Relaxed point defects in Ag3Ge5P6 (I-43m)

Each is one defect in a periodic cell, named by the atoms that it adds and removes. Nearby atoms may have rearranged, and its site needn't be the most stable one. Unless it was free, the lattice is the bulk crystal's, which may come from another functional.

Pd in place of one Ag atom (Ag23Ge40P48Pd, charge -1), relaxed in r2SCAN:
112
Lattice="-10.36 -10.36 0 -10.36 0 -10.36 0 -10.36 -10.36" pbc="T T T"
P -16.851 -16.865 -19.284
P -14.225 -14.236 -19.271
Ag -10.192 -10.337 -18.708
Ge -18.532 -18.532 -18.552
Ge -12.538 -12.575 -18.55
Ag -15.563 -15.531 -17.525
P -8.984 -11.72 -16.977
P -11.646 -9.039 -16.99
P -16.875 -19.278 -16.885
P -19.246 -16.869 -16.859
P -11.797 -14.213 -16.87
P -14.175 -11.814 -16.874
Ag -15.562 -17.558 -15.523
Ag -17.581 -15.518 -15.499
Ag -13.521 -15.537 -15.533
Ag -15.535 -13.498 -15.521
Ge -10.341 -12.959 -15.546
Ge -12.922 -10.358 -15.547
Ge -7.751 -10.362 -15.538
Ge -10.339 -7.76 -15.537
P -14.22 -19.276 -14.224
P -11.783 -16.854 -14.228
P -19.252 -14.162 -14.153
P -8.904 -14.221 -14.217
P -16.837 -11.779 -14.196
P -6.475 -11.794 -14.211
P -14.192 -8.914 -14.217
P -11.776 -6.483 -14.213
P -11.652 -11.678 -14.102
P -9.029 -9.046 -14.092
Ag -15.536 -15.532 -13.477
Ge -13.326 -13.335 -13.356
Ge -7.362 -7.382 -13.351
Ge -10.341 -15.543 -12.955
Ge -5.158 -10.358 -12.94
Ge -15.523 -10.337 -12.94
Ge -10.334 -5.161 -12.944
Ge -12.531 -18.533 -12.589
Ge -8.141 -12.555 -12.575
Ge -12.532 -8.15 -12.578
Ge -18.462 -12.43 -12.447
Ag -10.355 -10.355 -12.348
P -14.174 -16.881 -11.806
P -16.861 -14.185 -11.787
P -6.498 -14.197 -11.8
P -14.199 -6.536 -11.803
P -8.991 -16.985 -11.713
P -11.676 -14.093 -11.697
P -14.079 -11.699 -11.693
P -3.701 -11.687 -11.682
P -17.04 -9.088 -11.658
P -6.61 -9.023 -11.682
P -9.004 -6.626 -11.69
P -11.683 -3.732 -11.677
Pd -18.502 -10.575 -10.571
Ge -12.918 -15.547 -10.359
Ge -7.754 -15.538 -10.364
Ge -5.158 -12.946 -10.36
Ge -15.562 -7.799 -10.379
Ge -5.15 -7.771 -10.359
Ge -12.953 -5.185 -10.366
Ge -7.747 -5.18 -10.358
Ag -10.188 -18.739 -10.338
Ge -15.52 -12.951 -10.342
Ag -10.357 -12.38 -10.338
Ag -12.38 -10.363 -10.342
Ag -8.33 -10.352 -10.343
Ag -1.949 -10.347 -10.332
Ag -10.353 -8.328 -10.349
Ag -10.333 -2.027 -10.335
P -11.62 -16.989 -9.055
P -17.022 -11.652 -9.104
P -9.023 -14.1 -9.031
P -6.594 -11.669 -9.035
P -14.113 -9.046 -9.041
P -3.708 -9.048 -9.041
P -11.677 -6.617 -9.037
P -9.029 -3.762 -9.024
P -14.196 -14.233 -8.907
P -6.467 -6.495 -8.917
Ag -10.353 -10.361 -8.295
Ge -12.541 -12.564 -8.166
Ge -8.13 -8.164 -8.182
Ge -10.338 -15.54 -7.755
Ge -15.561 -10.378 -7.796
Ge -5.15 -10.358 -7.763
Ge -10.346 -5.193 -7.764
Ge -7.356 -13.336 -7.394
Ge -13.344 -7.38 -7.404
Ge -2.925 -7.384 -7.405
Ge -7.339 -2.983 -7.421
Ag -5.175 -5.173 -7.169
P -8.999 -11.7 -6.611
P -11.7 -9.018 -6.624
P -11.788 -14.2 -6.499
P -14.204 -11.811 -6.526
P -6.492 -8.911 -6.511
P -8.896 -6.526 -6.52
Ge -10.334 -12.952 -5.16
Ge -12.956 -10.361 -5.19
Ge -7.746 -10.355 -5.175
Ge -10.346 -7.769 -5.193
Ag -5.179 -7.201 -5.157
Ag -7.2 -5.187 -5.166
Ag -3.142 -5.178 -5.173
Ag -5.167 -3.151 -5.17
P -9.035 -9.033 -3.751
P -11.661 -11.653 -3.742
Ag -5.164 -5.179 -3.124
Ge -7.345 -7.403 -2.995
Ge -2.955 -2.97 -2.993
Ag -10.321 -10.36 -1.999

One interstitial H atom (Ag12Ge20HP24, charge +1), loosely relaxed in r2SCAN:
57
Lattice="0 0 -10.36 0 10.36 0 10.36 0 0" pbc="T T T"
P 9.088 3.691 -9.079
P 3.732 9.043 -9.08
P 6.675 1.344 -9.017
P 3.988 3.949 -8.993
P 1.387 6.634 -9.021
P 6.572 6.533 -8.912
H 1.628 1.631 -8.733
Ag 10.255 10.207 -8.437
Ge 8.213 8.171 -8.16
Ge 2.557 2.526 -7.833
Ge 0.02 5.178 -7.828
Ge 5.218 10.335 -7.829
Ge 7.462 2.987 -7.368
Ge 3.034 7.414 -7.372
Ag 5.215 5.21 -7.2
P 9.086 1.276 -6.662
P 1.322 9.038 -6.664
P 8.95 6.475 -6.539
P 6.519 8.91 -6.536
P 3.988 1.368 -6.408
P 1.413 3.957 -6.396
Ge 0.015 2.53 -5.177
Ag 7.248 5.159 -5.222
Ag 5.236 7.206 -5.188
Ge 0.035 7.739 -5.211
Ge 2.573 10.33 -5.178
Ge 7.783 10.354 -5.207
Ag 5.227 3.162 -5.141
Ag 3.211 5.199 -5.127
P 8.945 3.827 -3.888
P 3.873 8.904 -3.886
P 6.571 1.444 -3.822
P 1.485 6.534 -3.82
P 9.021 8.977 -3.805
P 1.378 1.333 -3.721
Ag 5.299 5.241 -3.17
Ge 3.028 2.981 -2.951
Ge 7.382 7.344 -2.998
Ge 0.033 5.145 -2.616
Ge 5.188 10.353 -2.612
Ge 8.212 2.208 -2.189
Ge 2.252 8.169 -2.188
Ag 10.321 10.28 -2.135
P 6.514 3.829 -1.452
P 3.876 6.47 -1.457
P 9.026 6.549 -1.369
P 6.594 8.987 -1.367
P 3.73 1.278 -1.316
P 1.32 3.689 -1.32
Ag 10.245 1.913 -0.157
Ag 1.956 10.191 -0.163
Ag 10.319 8.218 -0.061
Ag 8.263 10.28 -0.054
Ge 5.217 2.531 -0.028
Ge 7.784 5.145 0
Ge 2.575 5.177 -0.033
Ge 5.187 7.744 -0.003

One interstitial H atom (Ag12Ge20HP24, charge -1), loosely relaxed in r2SCAN:
57
Lattice="0 0 -10.36 0 10.36 0 10.36 0 0" pbc="T T T"
Ge 5.171 2.649 -10.352
Ge 2.633 5.187 -10.35
Ge 7.76 5.192 -10.354
Ge 5.178 7.77 -10.351
Ag 1.976 0.026 -10.262
Ag 0.034 1.992 -10.248
P 6.636 1.39 -9.026
P 9.046 3.763 -9.037
P 1.372 6.656 -9.029
P 3.746 9.052 -9.032
P 3.863 3.879 -8.945
P 6.544 6.557 -8.888
Ag 10.14 10.155 -8.343
Ge 8.189 8.199 -8.105
Ge 2.026 2.051 -7.925
Ge 5.201 0.025 -7.782
Ge 0.009 5.225 -7.782
Ge 7.389 3.021 -7.365
Ge 2.997 7.397 -7.358
Ag 5.185 5.152 -7.237
H 1.267 1.292 -6.726
P 8.992 1.317 -6.625
P 1.298 9.008 -6.62
P 3.882 1.418 -6.493
P 1.409 3.915 -6.493
P 8.912 6.498 -6.492
P 6.487 8.932 -6.498
Ge 2.563 0.022 -5.202
Ge 7.741 0.023 -5.164
Ge 0.022 2.571 -5.214
Ag 7.185 5.136 -5.197
Ag 3.136 5.217 -5.196
Ag 5.202 7.183 -5.171
Ge 0.001 7.759 -5.16
Ag 5.137 3.136 -5.148
P 8.928 3.839 -3.862
P 3.842 8.929 -3.865
P 6.519 1.468 -3.797
P 1.456 6.538 -3.8
P 1.357 1.37 -3.72
P 9.034 9.057 -3.749
Ag 5.169 5.179 -3.17
Ge 7.389 7.41 -2.97
Ge 2.996 2.997 -2.924
Ge 5.153 0.01 -2.581
Ge 0 5.167 -2.586
Ge 8.194 2.234 -2.175
Ge 2.229 8.204 -2.175
Ag 0.006 0.047 -2.039
P 6.51 3.869 -1.455
P 3.86 6.519 -1.452
P 3.731 1.32 -1.281
P 1.312 3.745 -1.287
P 9.03 6.605 -1.331
P 6.592 9.046 -1.324
Ag 8.292 0.052 -0.08
Ag 0.024 8.309 -0.085

One interstitial F atom (Ag12FGe20P24, charge -1), loosely relaxed in r2SCAN:
57
Lattice="0 0 -10.36 0 10.36 0 10.36 0 0" pbc="T T T"
Ag 0.143 1.91 -10.357
Ge 5.19 7.746 -10.33
Ag 10.285 8.256 -10.338
P 9.158 3.757 -9.164
P 6.665 1.383 -9.093
P 3.831 3.819 -8.969
P 1.385 6.643 -9.022
P 3.786 9.044 -9.013
P 6.549 6.51 -8.894
Ag 0.019 10.29 -8.381
Ge 2.114 2.237 -8.173
Ge 8.185 8.164 -8.127
Ge 0.004 5.199 -7.813
Ge 5.218 0.107 -7.742
Ge 7.517 2.989 -7.435
Ge 3.017 7.395 -7.367
Ag 5.168 5.082 -7.271
P 9.14 1.308 -6.643
P 1.295 8.984 -6.628
P 3.705 1.449 -6.532
P 1.421 3.895 -6.517
P 8.899 6.455 -6.504
P 6.515 8.948 -6.518
F 6.326 1.524 -6.334
Ag 7.189 4.897 -5.392
Ag 3.137 5.336 -5.281
Ag 5.294 7.166 -5.279
Ge 7.747 0.083 -5.199
Ge 0.033 2.587 -5.178
Ge 10.336 7.733 -5.178
Ge 2.545 10.331 -5.198
Ag 4.89 3.178 -4.933
P 8.918 3.827 -3.87
P 3.904 8.912 -3.923
P 1.459 6.532 -3.824
P 9.004 9.026 -3.784
P 1.339 1.323 -3.718
P 6.563 1.482 -3.713
Ag 5.391 5.357 -3.216
Ge 3.016 2.924 -2.968
Ge 7.372 7.402 -2.965
Ge 0.005 5.161 -2.615
Ge 5.199 10.342 -2.582
Ge 2.283 8.178 -2.212
Ge 8.209 2.223 -2.106
Ag 0.015 10.272 -2.068
P 6.497 3.881 -1.456
P 3.898 6.478 -1.452
P 1.337 3.721 -1.357
P 9.023 6.591 -1.36
P 3.732 1.267 -1.31
P 6.605 9.012 -1.305
Ag 2.04 10.156 -0.088
Ag 8.335 0.01 -0.04
Ge 5.181 2.581 -0.042
Ge 2.593 5.175 -0.029
Ge 7.784 5.176 -0.004

One interstitial F atom (Ag12FGe20P24, charge +1), loosely relaxed in r2SCAN:
57
Lattice="0 0 -10.36 0 10.36 0 10.36 0 0" pbc="T T T"
Ge 5.218 2.6 -10.346
Ge 2.601 5.217 -10.345
P 9.062 3.743 -9.085
P 3.742 9.061 -9.083
P 6.695 1.359 -9.018
P 6.369 6.37 -9.003
P 1.36 6.695 -9.018
P 3.851 3.849 -8.926
F 8.78 8.77 -8.657
Ag 0.291 0.291 -8.415
Ge 2.213 2.216 -8.148
Ge 5.188 0.029 -7.834
Ge 0.029 5.189 -7.835
Ge 7.69 7.692 -7.667
Ge 7.425 3.018 -7.375
Ge 3.019 7.424 -7.372
Ag 5.152 5.148 -7.157
P 9.07 1.313 -6.673
P 1.313 9.069 -6.673
P 3.858 1.416 -6.533
P 1.417 3.862 -6.533
P 8.988 6.331 -6.334
P 6.33 8.989 -6.333
Ge 7.819 0.037 -5.198
Ge 0 2.593 -5.2
Ag 5.138 3.086 -5.181
Ag 3.089 5.147 -5.187
Ge 0.035 7.819 -5.197
Ge 2.592 10.357 -5.199
Ag 7.117 5.127 -5.063
Ag 5.137 7.116 -5.058
P 6.555 1.467 -3.853
P 1.466 6.554 -3.854
P 1.397 1.397 -3.768
P 8.934 3.833 -3.839
P 3.835 8.932 -3.838
P 9.059 9.062 -3.781
Ag 5.042 5.042 -3.133
Ge 3.031 3.028 -2.969
Ge 7.413 7.417 -3
Ge 5.208 0.013 -2.613
Ge 0.013 5.206 -2.614
Ge 8.163 2.227 -2.182
Ge 2.227 8.16 -2.182
Ag 0.051 0.055 -2.145
P 6.501 3.869 -1.46
P 3.871 6.501 -1.459
P 3.793 1.35 -1.346
P 1.352 3.793 -1.347
P 9.051 6.649 -1.344
P 6.65 9.054 -1.342
Ag 8.35 0.224 -0.241
Ag 0.225 8.347 -0.245
Ag 2.082 0.037 -0.146
Ag 0.04 2.082 -0.144
Ge 7.815 5.173 -0.048
Ge 5.174 7.816 -0.047

One interstitial Li atom (Ag12Ge20LiP24, charge +1), loosely relaxed in r2SCAN:
57
Lattice="0 0 -10.36 0 10.36 0 10.36 0 0" pbc="T T T"
Ge 2.541 5.217 -10.335
Ge 5.174 7.76 -10.342
Ag 10.042 8.452 -10.044
P 9.059 3.7 -9.078
P 6.582 1.407 -9.017
P 1.311 6.68 -8.988
P 3.726 9.026 -9.042
P 3.809 3.848 -8.929
P 6.437 6.404 -8.907
Ag 0.423 0.351 -8.386
Li 8.254 10.22 -8.167
Ge 8.153 7.82 -8.115
Ge 2.237 2.226 -8.049
Ge 5.165 0 -7.787
Ge 0.022 5.141 -7.786
Ge 7.418 3.041 -7.355
Ge 2.969 7.417 -7.337
Ag 5.151 5.081 -7.186
P 1.271 9.059 -6.627
P 3.876 1.411 -6.464
P 9.079 1.374 -6.538
P 1.455 3.878 -6.468
P 6.533 8.922 -6.536
P 8.929 6.342 -6.417
Ag 5.163 7.185 -5.254
Ge 7.776 0.005 -5.156
Ag 3.11 5.231 -5.176
Ge 10.342 7.756 -5.187
Ge 2.567 10.353 -5.169
Ge 0.045 2.632 -5.11
Ag 5.07 3.127 -5.071
Ag 7.118 5.104 -5.146
P 3.876 8.91 -3.901
P 6.518 1.457 -3.833
P 8.922 3.876 -3.822
P 1.44 6.558 -3.808
P 9.007 8.992 -3.755
P 1.365 1.355 -3.691
Ag 5.137 5.236 -3.164
Ge 3.018 2.998 -2.947
Ge 7.367 7.363 -2.935
Ge 5.168 10.357 -2.607
Ge 10.35 5.227 -2.547
Ge 8.119 2.252 -2.186
Ge 2.26 8.205 -2.214
Ag 0.07 10.183 -2.103
P 6.452 3.876 -1.465
P 3.837 6.505 -1.421
P 3.722 1.293 -1.321
P 1.324 3.769 -1.328
P 9.014 6.645 -1.261
P 6.583 9.031 -1.33
Ag 8.251 0.247 -0.336
Ag 0 2.001 -0.193
Ag 2.04 10.127 -0.203
Ge 5.133 2.609 -0.027
Ge 7.756 5.143 -0.007

One interstitial S atom (Ag12Ge20P24S, charge -2), loosely relaxed in r2SCAN:
57
Lattice="0 0 -10.36 0 10.36 0 10.36 0 0" pbc="T T T"
Ge 5.178 2.635 -10.337
Ge 2.631 5.177 -10.337
S 9.103 9.111 -9.126
P 6.619 1.421 -8.994
P 9.018 3.714 -9.043
P 6.368 6.364 -8.954
P 1.419 6.618 -8.991
P 3.723 9.021 -9.042
P 3.869 3.871 -8.892
Ag 0.389 0.381 -8.145
Ge 2.224 2.226 -8.133
Ge 7.839 7.84 -7.899
Ge 5.176 0.017 -7.814
Ge 0.014 5.17 -7.819
Ge 7.401 3.049 -7.304
Ge 3.049 7.402 -7.302
Ag 5.154 5.15 -7.136
P 9.005 1.352 -6.607
P 1.35 9.004 -6.604
P 3.854 1.406 -6.502
P 1.402 3.856 -6.499
P 8.955 6.405 -6.416
P 6.407 8.954 -6.413
Ge 10.345 2.591 -5.188
Ag 5.171 3.101 -5.191
Ag 3.1 5.164 -5.187
Ge 2.592 10.346 -5.19
Ge 7.839 10.342 -5.152
Ag 7.162 5.161 -5.103
Ag 5.149 7.163 -5.109
Ge 10.339 7.832 -5.149
P 6.524 1.448 -3.876
P 8.943 3.845 -3.863
P 1.444 6.52 -3.873
P 3.842 8.942 -3.865
P 1.36 1.359 -3.756
P 9.004 9.003 -3.647
Ag 5.088 5.091 -3.157
Ge 7.395 7.384 -3.111
Ge 2.993 2.993 -2.928
Ge 5.185 0.003 -2.621
Ge 0 5.184 -2.615
Ge 8.111 2.259 -2.2
Ge 2.253 8.114 -2.199
Ag 0.062 0.051 -2.063
P 6.485 3.879 -1.431
P 3.874 6.484 -1.429
P 9.005 6.623 -1.438
P 6.615 9.005 -1.439
P 3.774 1.314 -1.306
P 1.315 3.769 -1.305
Ag 8.091 0.394 -0.413
Ag 0.392 8.096 -0.398
Ag 2.051 0.025 -0.043
Ag 0.033 2.04 -0.042
Ge 7.829 5.174 -0.016
Ge 5.176 7.821 -0.014

One interstitial S atom (Ag12Ge20P24S), relaxed in r2SCAN:
57
Lattice="0 0 -10.36 0 10.36 0 10.36 0 0" pbc="T T T"
S 10.125 0.015 -10.323
Ge 5.12 2.623 -10.317
Ge 2.56 5.206 -10.334
Ge 7.703 5.168 -10.341
Ge 5.121 7.736 -10.338
Ag 0.435 2.385 -9.963
P 8.995 3.778 -9.007
P 3.726 9.022 -9.002
P 6.519 1.456 -8.9
P 3.842 3.925 -8.889
P 6.493 6.535 -8.884
P 1.378 6.609 -8.92
Ge 8.118 8.221 -8.204
Ag 0.424 0.388 -7.956
Ge 2.226 2.369 -7.984
Ge 5.117 0.037 -7.736
Ge 10.309 5.218 -7.739
Ge 7.376 3.076 -7.282
Ge 3.028 7.396 -7.291
Ag 5.14 5.229 -7.177
P 8.991 1.352 -6.581
P 1.327 9.02 -6.565
P 8.858 6.537 -6.522
P 6.439 8.94 -6.519
P 3.841 1.464 -6.428
P 1.371 3.96 -6.398
Ge 7.701 0.015 -5.194
Ag 7.197 5.174 -5.193
Ge 10.305 7.763 -5.19
Ge 2.556 0.021 -5.145
Ge 10.307 2.62 -5.143
Ag 5.152 3.185 -5.143
Ag 3.14 5.223 -5.122
Ag 5.188 7.221 -5.14
P 3.81 8.932 -3.862
P 6.487 1.472 -3.828
P 8.856 3.837 -3.825
P 1.394 6.531 -3.821
P 8.939 9 -3.803
P 1.373 1.441 -3.748
Ag 5.202 5.221 -3.143
Ge 3.024 3.071 -2.963
Ge 7.315 7.348 -3.01
Ge 5.119 0.019 -2.622
Ge 10.301 5.163 -2.591
Ag 10.357 10.357 -2.407
Ge 2.183 8.15 -2.19
Ge 8.11 2.155 -2.145
P 6.44 3.842 -1.415
P 3.819 6.485 -1.423
P 8.941 6.558 -1.357
P 6.461 8.961 -1.397
P 3.73 1.362 -1.338
P 1.324 3.789 -1.332
Ag 2.252 10.168 -0.203
Ag 0.085 7.946 -0.086
Ag 7.717 0.033 -0.013

One interstitial S atom (Ag12Ge20P24S, charge +2), relaxed in r2SCAN:
57
Lattice="0 0 -10.36 0 10.36 0 10.36 0 0" pbc="T T T"
Ag 7.846 0.075 -10.28
Ag 0.069 7.826 -10.277
Ag 2.328 0.28 -10.093
Ag 0.212 2.329 -10.144
P 8.974 3.757 -9
P 3.753 8.982 -9.006
P 6.527 1.44 -8.917
P 3.862 3.861 -8.948
P 1.444 6.523 -8.914
P 6.499 6.506 -8.918
Ge 8.145 8.145 -8.195
Ge 2.265 2.261 -8.091
Ag 0.268 0.276 -8.033
Ge 5.166 10.335 -7.75
Ge 10.337 5.164 -7.748
Ge 7.348 3.062 -7.292
Ge 3.066 7.356 -7.294
Ag 5.169 5.172 -7.234
P 8.978 1.355 -6.602
P 1.352 8.98 -6.605
P 3.866 1.409 -6.494
P 1.412 3.862 -6.494
P 8.889 6.484 -6.526
P 6.484 8.888 -6.526
Ge 10.337 2.607 -5.192
Ag 5.173 3.124 -5.187
Ag 3.125 5.171 -5.186
Ag 7.193 5.154 -5.205
Ag 5.148 7.195 -5.21
Ge 10.352 7.715 -5.219
Ge 2.61 10.334 -5.195
Ge 7.715 10.352 -5.218
P 6.505 1.44 -3.855
P 8.89 3.832 -3.875
P 1.44 6.504 -3.856
P 3.833 8.888 -3.874
P 1.445 1.441 -3.834
P 9.002 9.002 -3.83
Ag 5.151 5.151 -3.163
Ge 3.068 3.064 -3.01
Ge 7.426 7.426 -2.931
Ge 10.353 5.141 -2.646
Ge 5.141 10.352 -2.644
Ag 0.083 0.07 -2.521
Ge 8.147 2.167 -2.212
Ge 2.164 8.146 -2.212
P 6.484 3.833 -1.468
P 3.833 6.485 -1.469
P 3.759 1.356 -1.381
P 1.358 3.757 -1.385
P 8.999 6.525 -1.356
P 6.531 9.003 -1.356
S 10.209 10.188 -0.159
Ge 5.167 2.607 -0.022
Ge 7.711 5.141 -0.003
Ge 2.609 5.164 -0.023
Ge 5.139 7.718 -0.006

One interstitial S atom (Ag12Ge20P24S, charge -1, atomic moments summing to 0.5 μB), loosely relaxed in r2SCAN:
57
Lattice="0 0 -10.36 0 10.36 0 10.36 0 0" pbc="T T T"
Ge 5.181 2.631 -10.334
Ge 2.629 5.18 -10.334
P 9.034 3.723 -9.06
P 3.729 9.035 -9.059
S 9.105 9.11 -9.111
P 6.622 1.42 -8.988
P 6.378 6.377 -8.963
P 1.421 6.622 -8.985
P 3.875 3.877 -8.9
Ag 0.389 0.386 -8.145
Ge 2.225 2.227 -8.125
Ge 7.841 7.843 -7.886
Ge 5.173 0.025 -7.814
Ge 0.022 5.172 -7.819
Ge 7.401 3.055 -7.326
Ge 3.056 7.404 -7.323
Ag 5.159 5.156 -7.139
P 9.021 1.356 -6.61
P 1.356 9.022 -6.608
P 3.855 1.408 -6.497
P 1.402 3.858 -6.497
P 8.958 6.399 -6.413
P 6.398 8.956 -6.411
Ge 7.821 -0.001 -5.169
Ge 10.353 2.59 -5.179
Ag 5.17 3.1 -5.191
Ag 3.099 5.162 -5.19
Ge -0.001 7.819 -5.168
Ge 2.591 10.354 -5.179
Ag 7.16 5.164 -5.096
Ag 5.15 7.161 -5.103
P 6.52 1.444 -3.864
P 8.943 3.84 -3.852
P 1.441 6.516 -3.864
P 3.837 8.941 -3.852
P 1.367 1.368 -3.747
P 9.028 9.028 -3.703
Ag 5.075 5.077 -3.167
Ge 7.397 7.393 -3.072
Ge 3.001 2.998 -2.924
Ge 5.174 0.003 -2.608
Ge 0.004 5.173 -2.603
Ge 8.116 2.25 -2.202
Ge 2.246 8.114 -2.202
Ag 0.052 0.041 -2.077
P 6.474 3.871 -1.448
P 3.869 6.473 -1.447
P 9.01 6.601 -1.405
P 6.599 9.01 -1.406
P 3.769 1.319 -1.298
P 1.322 3.764 -1.299
Ag 8.096 0.384 -0.402
Ag 0.382 8.094 -0.393
Ag 2.036 0.023 -0.054
Ag 0.029 2.03 -0.053
Ge 7.802 5.163 -0.029
Ge 5.164 7.797 -0.029

One interstitial S atom (Ag12Ge20P24S, charge +1, atomic moments summing to 0.7 μB), relaxed in r2SCAN:
57
Lattice="0 0 -10.36 0 10.36 0 10.36 0 0" pbc="T T T"
Ag 7.711 0.056 -10.335
Ge 5.113 2.628 -10.326
Ge 2.567 5.201 -10.34
Ge 7.701 5.162 -10.336
Ge 5.122 7.733 -10.331
Ag 0.422 2.36 -9.994
P 8.99 3.766 -9.002
P 3.722 9.016 -8.997
P 6.504 1.47 -8.89
P 3.834 3.915 -8.893
P 6.491 6.53 -8.883
P 1.39 6.589 -8.907
Ge 8.114 8.211 -8.194
Ag 0.414 0.366 -7.979
Ge 2.219 2.355 -8
Ge 5.114 0.032 -7.732
Ge 10.305 5.208 -7.732
Ge 7.369 3.083 -7.28
Ge 3.037 7.385 -7.286
Ag 5.14 5.228 -7.184
P 8.983 1.361 -6.59
P 1.336 9.012 -6.569
P 8.857 6.536 -6.517
P 6.44 8.938 -6.516
P 3.833 1.463 -6.44
P 1.374 3.947 -6.412
Ge 2.565 0.017 -5.152
Ge 7.696 0.021 -5.198
Ge 10.304 2.629 -5.152
Ag 7.195 5.178 -5.186
Ge 10.311 7.762 -5.191
Ag 5.146 3.177 -5.138
Ag 3.124 5.228 -5.122
Ag 5.18 7.23 -5.143
P 3.814 8.931 -3.861
P 1.384 1.452 -3.769
P 6.485 1.473 -3.832
P 8.854 3.842 -3.826
P 1.396 6.539 -3.815
P 8.953 9.02 -3.799
Ag 5.19 5.22 -3.132
Ge 3.032 3.075 -2.975
Ge 7.35 7.39 -2.972
Ge 5.117 0.026 -2.625
Ge 10.308 5.163 -2.597
Ag 0.026 0.042 -2.419
Ge 8.106 2.165 -2.155
Ge 2.197 8.155 -2.188
P 6.441 3.844 -1.419
P 3.822 6.489 -1.424
P 6.468 8.98 -1.38
P 3.721 1.365 -1.345
P 1.333 3.787 -1.344
P 8.953 6.558 -1.343
Ag 2.246 10.161 -0.204
Ag 0.088 7.926 -0.024
S 10.101 10.334 0

One interstitial C atom (Ag12CGe20P24, charge +2), loosely relaxed in r2SCAN:
57
Lattice="0 0 -10.36 0 10.36 0 10.36 0 0" pbc="T T T"
Ge 7.665 5.131 -10.253
Ge 5.135 7.663 -10.251
Ag 10.278 8.287 -10.295
Ag 8.288 10.284 -10.298
P 6.631 1.315 -9.014
P 9.054 3.677 -9.046
P 1.316 6.633 -9.014
P 3.679 9.053 -9.047
Ag 0.468 0.463 -8.899
P 3.806 3.805 -8.935
P 6.505 6.5 -8.797
Ge 2.216 2.217 -8.069
Ge 8.617 8.615 -7.987
Ge 10.344 5.165 -7.778
Ge 5.166 10.342 -7.777
Ge 7.548 2.816 -7.351
Ge 2.819 7.549 -7.351
Ag 5.115 5.11 -7.249
C 9.989 9.988 -7.061
P 8.923 6.568 -6.586
P 6.569 8.92 -6.586
P 3.834 1.405 -6.486
P 1.406 3.833 -6.486
P 9.126 1.029 -6.351
P 1.032 9.125 -6.352
Ag 7.224 5.134 -5.373
Ag 5.126 7.223 -5.378
Ge 2.548 0.045 -5.098
Ge 0.046 2.546 -5.099
Ag 5.148 3.136 -5.108
Ag 3.14 5.14 -5.104
Ge 10.261 7.618 -5.02
Ge 7.619 10.259 -5.019
P 8.888 3.859 -3.92
P 3.861 8.886 -3.92
P 6.475 1.446 -3.765
P 1.447 6.471 -3.767
P 1.365 1.364 -3.607
P 8.892 8.89 -3.646
Ag 5.41 5.409 -3.243
Ge 3.017 3.015 -2.938
Ge 7.316 7.316 -2.783
Ge 10.316 5.139 -2.571
Ge 5.141 10.315 -2.57
Ge 8.109 2.306 -2.211
Ge 2.308 8.105 -2.213
Ag 10.253 10.253 -2.093
P 6.448 3.879 -1.44
P 3.883 6.447 -1.44
P 3.741 1.323 -1.337
P 1.325 3.741 -1.337
P 8.982 6.511 -1.237
P 6.513 8.982 -1.235
Ag 10.045 2.13 -0.458
Ag 2.131 10.039 -0.461
Ge 5.181 2.567 0
Ge 2.569 5.181 0

One interstitial C atom (Ag12CGe20P24, charge +4), loosely relaxed in r2SCAN:
57
Lattice="0 0 -10.36 0 10.36 0 10.36 0 0" pbc="T T T"
P 9.031 3.745 -9.052
P 3.745 9.032 -9.053
P 6.634 1.387 -9.011
P 1.386 6.634 -9.011
C 9.137 9.131 -9.014
P 3.781 3.781 -8.938
P 6.444 6.446 -8.946
Ag 0.204 0.205 -8.312
Ge 2.154 2.155 -8.08
Ge 7.963 7.962 -7.958
Ge 5.185 0 -7.808
Ge 0 5.184 -7.806
Ge 7.409 3.01 -7.364
Ge 3.01 7.411 -7.365
Ag 5.122 5.123 -7.234
P 9.03 1.346 -6.63
P 1.345 9.029 -6.63
P 3.841 1.404 -6.527
P 1.407 3.842 -6.527
P 8.945 6.427 -6.434
P 6.428 8.947 -6.435
Ge 7.784 0.018 -5.19
Ge 10.345 2.596 -5.171
Ag 5.139 3.096 -5.165
Ag 3.098 5.14 -5.164
Ag 7.167 5.136 -5.184
Ag 5.139 7.167 -5.185
Ge 0.017 7.783 -5.19
Ge 2.596 10.343 -5.17
P 1.396 1.396 -3.76
P 6.528 1.438 -3.841
P 8.9 3.82 -3.823
P 1.439 6.528 -3.841
P 3.822 8.899 -3.823
P 9.035 9.035 -3.768
Ag 5.143 5.142 -3.166
Ge 3.035 3.035 -3.024
Ge 7.426 7.428 -2.924
Ge 10.355 5.177 -2.61
Ge 5.178 10.354 -2.607
Ge 8.116 2.19 -2.174
Ge 2.19 8.116 -2.174
Ag 0.048 0.046 -2.142
P 3.764 1.358 -1.391
P 1.357 3.764 -1.391
P 6.486 3.861 -1.449
P 3.863 6.487 -1.449
P 9.033 6.612 -1.334
P 6.615 9.035 -1.332
Ag 8.336 0.134 -0.069
Ag 0.135 8.331 -0.07
Ag 2.143 0.072 -0.045
Ag 0.076 2.143 -0.04
Ge 5.17 2.591 -0.02
Ge 2.592 5.171 -0.02
Ge 7.771 5.165 -0.012
Ge 5.166 7.773 -0.012
